Relaxed crystal structures

VCo4Be3 (R-3m), relaxed in r2SCAN:
{"group": "R-3m", "cell": {"a": 3.766, "c": 18.198}, "sites": [["V", "3a", 0, 0, 0], ["Co", "6c", 0, 0, 0.1266], ["Co", "6c", 0, 0, 0.3776], ["Be", "6c", 0, 0, 0.2495], ["Be", "3b", 0, 0, 0.5]]}

VCo4Zn3 (P4/mmm), relaxed in r2SCAN:
{"group": "P4/mmm", "cell": {"a": 4.058, "c": 5.691}, "sites": [["V", "1a", 0, 0, 0], ["Co", "4i", 0, 0.5, 0.2448], ["Zn", "1b", 0, 0, 0.5], ["Zn", "1c", 0.5, 0.5, 0], ["Zn", "1d", 0.5, 0.5, 0.5]]}
